Relaxed structures from a DFT study of interstitial F at the coincidence interface of Si-terminated CoSi2(111) with β-Si3N4(0001)

They can include metastable forms and reference structures, such as a clean host or a free molecule. Learned potentials proposed many of the starting structures, and made any amorphous part.

A slab (Co20FN32Si64), relaxed in r2SCAN with the first 26 atoms held:
117
Lattice="7.5171 0 0 -3.7586 6.51 0 0 0 38.84" pbc="T T F"
Si 0.153 2.648 15.513
N -0.004 4.341 15.516
Si -1.548 5.051 15.513
Si 1.383 5.323 15.513
N 2.367 0.247 15.559
N 6.115 1.93 15.559
N 2.783 4.335 15.559
N 0.917 2.176 16.954
N -2.339 4.626 16.954
N 1.41 6.22 16.954
Si 2.268 1.125 17.071
Si 5.404 1.406 17.071
N 3.755 2.171 17.07
Si 3.593 3.981 17.071
Si 0.194 2.171 18.574
Si -1.982 5.254 18.574
Si 1.775 5.597 18.574
Si 3.755 2.171 18.934
Co 1.993 0.845 19.334
Co 5.784 1.308 19.334
Co 3.487 4.359 19.334
Co -0.004 4.341 19.508
Si 7.513 0.001 20.088
Si 3.926 0.006 20.184
Si 1.795 3.105 20.184
Si 5.544 3.401 20.184
N -0.004 4.341 6.496
N 2.316 0.265 6.724
N 6.125 1.878 6.724
N 2.824 4.37 6.724
Si -0.029 2.67 6.977
Si -1.438 5.198 6.977
Si 1.456 5.154 6.977
Si 2.369 1.163 8.144
Si 5.32 1.474 8.144
Si 3.575 3.875 8.144
N 3.755 2.171 8.186
N 1.012 2.252 8.244
N -2.32 4.505 8.244
N 1.297 6.265 8.244
N 2.315 0.242 9.672
N 6.146 1.888 9.672
Si 0.178 2.627 9.723
N -0.004 4.341 9.678
N 2.804 4.383 9.672
Si -1.579 5.04 9.723
Si 1.389 5.355 9.723
Si 2.382 1.146 11.143
Si 5.329 1.494 11.143
N 3.755 2.171 11.148
Si 3.554 3.872 11.143
N 0.991 2.162 11.164
N -2.389 4.569 11.164
N 1.386 6.292 11.164
N 2.36 0.224 12.618
N 6.138 1.936 12.618
Si 0.191 2.638 12.618
N -0.004 4.341 12.608
N 2.766 4.352 12.618
Si -1.576 5.023 12.618
Si 1.374 5.362 12.618
Si 2.376 1.156 14.087
Si 5.323 1.484 14.087
N 0.976 2.151 14.074
N 3.755 2.171 14.098
Si 3.565 3.872 14.087
N -2.389 4.587 14.074
N 1.403 6.284 14.074
Si 1.886 1.035 21.673
Si 5.676 1.13 21.672
Si 3.702 4.364 21.672
Si -0.004 4.347 21.769
Co 3.807 0.013 22.446
Co 7.512 0.004 22.445
Co 1.856 3.21 22.442
Co 5.602 3.302 22.444
Si -0.036 2.17 23.233
Si 3.756 2.174 23.22
Si 1.893 5.402 23.227
Si -1.87 5.457 23.228
Si -0.005 0.01 24.753
Si 3.762 0.009 24.754
Si 1.87 3.253 24.751
Si 5.628 3.27 24.752
Co -0.012 2.18 25.526
Co 3.753 2.177 25.519
Co -1.879 5.442 25.522
Co 1.877 5.427 25.519
Si 1.872 1.1 26.283
Si 5.632 1.091 26.282
Si -0.005 4.353 26.286
Si 3.758 4.352 26.265
Si -0.007 2.19 27.822
Si 3.753 2.189 27.819
Si 1.872 5.448 27.818
Si -1.88 5.45 27.82
Co 1.879 1.103 28.595
Co 5.625 1.099 28.595
Co -0.005 4.366 28.6
Co 3.756 4.358 28.562
Si -0.005 0.02 29.326
Si -1.881 3.268 29.323
Si 1.873 3.271 29.322
Si 3.752 0.017 29.376
Si 1.873 1.115 30.912
Si 5.633 1.115 30.911
Si -0.005 4.369 30.919
Si 3.753 4.371 30.85
Co -0.005 0.022 31.588
Co -1.891 3.289 31.583
Co 1.881 3.289 31.583
Co 3.753 0.032 31.673
Si -0.006 2.2 32.343
Si 3.754 2.224 32.261
Si -1.907 5.443 32.262
Si 1.896 5.443 32.264
F -0.005 2.203 33.949
